Relaxed crystal structures

RuSbI (P213), relaxed in r2SCAN+rVV10:
{"group": "P2_13", "cell": {"a": 6.483}, "sites": [["Ru", "4a", 0.0072, 0.0072, 0.0072], ["Sb", "4a", 0.634, 0.634, 0.634], ["I", "4a", 0.3706, 0.3706, 0.3706]]}

IrSbI (P-3m1), relaxed in r2SCAN+rVV10:
{"group": "P-3m1", "cell": {"a": 3.993, "c": 11.831}, "sites": [["Sb", "2c", 0, 0, 0.1197], ["Ir", "2d", "1/3", "2/3", 0.2183], ["I", "2d", "2/3", "1/3", 0.354]]}

PtSbI (Pmmn), relaxed in r2SCAN+D3:
{"group": "Pmmn", "origin": 2, "cell": {"a": 3.987, "b": 5.219, "c": 8.503}, "sites": [["Pt", "2a", 0.25, 0.25, 0.1432], ["Sb", "2b", 0.25, 0.75, 0.0626], ["I", "2b", 0.25, 0.75, 0.6328]]}

PtSbI (P42/mmc), relaxed in r2SCAN+rVV10:
{"group": "P4_2/mmc", "cell": {"a": 8.164, "c": 5.322}, "sites": [["Pt", "4j", 0.2531, 0, 0], ["Sb", "4l", 0.2009, 0, 0.5], ["I", "4k", 0.2353, 0.5, 0.5]]}

PtSbI (P21/m), relaxed in r2SCAN+rVV10:
{"group": "P2_1/m", "cell": {"a": 11.207, "b": 3.943, "c": 9.527, "beta": 124.36}, "sites": [["Pt", "2e", 0.6011, 0.25, 0.8991], ["Pt", "2e", 0.1544, 0.25, 0.2214], ["Sb", "2e", 0.8611, 0.25, 0.9703], ["Sb", "2e", 0.4271, 0.25, 0.3062], ["I", "2e", 0.3244, 0.25, 0.8471], ["I", "2e", 0.8357, 0.25, 0.567]]}

PtSbI (P-1), relaxed in r2SCAN+rVV10:
{"group": "P-1", "cell": {"a": 7.883, "b": 9.594, "c": 9.516, "alpha": 105.95, "beta": 90.21, "gamma": 91.28}, "sites": [["Pt", "2i", 0.6225, 0.8038, 0.9531], ["Pt", "2i", 0.1292, 0.8147, 0.913], ["Pt", "2i", 0.6389, 0.0567, 0.6895], ["Pt", "2i", 0.1126, 0.5704, 0.19], ["Sb", "2i", 0.8516, 0.9578, 0.8523], ["Sb", "2i", 0.4074, 0.9562, 0.8361], ["Sb", "2i", 0.9008, 0.6669, 0.0281], ["Sb", "2i", 0.3404, 0.7174, 0.0802], ["I", "2i", 0.892, 0.1831, 0.5675], ["I", "2i", 0.3887, 0.1844, 0.5626], ["I", "2i", 0.8598, 0.4354, 0.3093], ["I", "2i", 0.3646, 0.4283, 0.2997]]}

VSbI2 (P-3m1), relaxed in r2SCAN+rVV10:
{"group": "P-3m1", "cell": {"a": 4.07, "c": 18.637}, "sites": [["Sb", "2d", "1/3", "2/3", 0.0435], ["I", "2c", 0, 0, 0.2326], ["V", "2d", "2/3", "1/3", 0.3187], ["I", "2d", "1/3", "2/3", 0.405]]}

VSb2I2 (P-3m1), relaxed in r2SCAN+D3:
{"group": "P-3m1", "cell": {"a": 4.072, "c": 11.822}, "sites": [["Sb", "2d", "1/3", "2/3", 0.0685], ["I", "2d", "2/3", "1/3", 0.3643], ["V", "1b", 0, 0, 0.5]]}

VSb2I2 (P-3m1), relaxed in r2SCAN+rVV10:
{"group": "P-3m1", "cell": {"a": 4.071, "c": 11.823}, "sites": [["Sb", "2d", "1/3", "2/3", 0.0686], ["I", "2d", "2/3", "1/3", 0.3642], ["V", "1b", 0, 0, 0.5]]}

VSb2I2 (R-3m), relaxed in r2SCAN+rVV10:
{"group": "R-3m", "cell": {"a": 4.138, "c": 66.866}, "sites": [["Sb", "6c", 0, 0, 0.6853], ["Sb", "6c", 0, 0, 0.0423], ["I", "6c", 0, 0, 0.7603], ["V", "6c", 0, 0, 0.4505], ["I", "6c", 0, 0, 0.1406]]}

VSb2I2 (R-3m), relaxed in r2SCAN+rVV10:
{"group": "R-3m", "cell": {"a": 4.06, "c": 35.786}, "sites": [["Sb", "6c", 0, 0, 0.3561], ["I", "6c", 0, 0, 0.7881], ["V", "3b", 0, 0, 0.5]]}
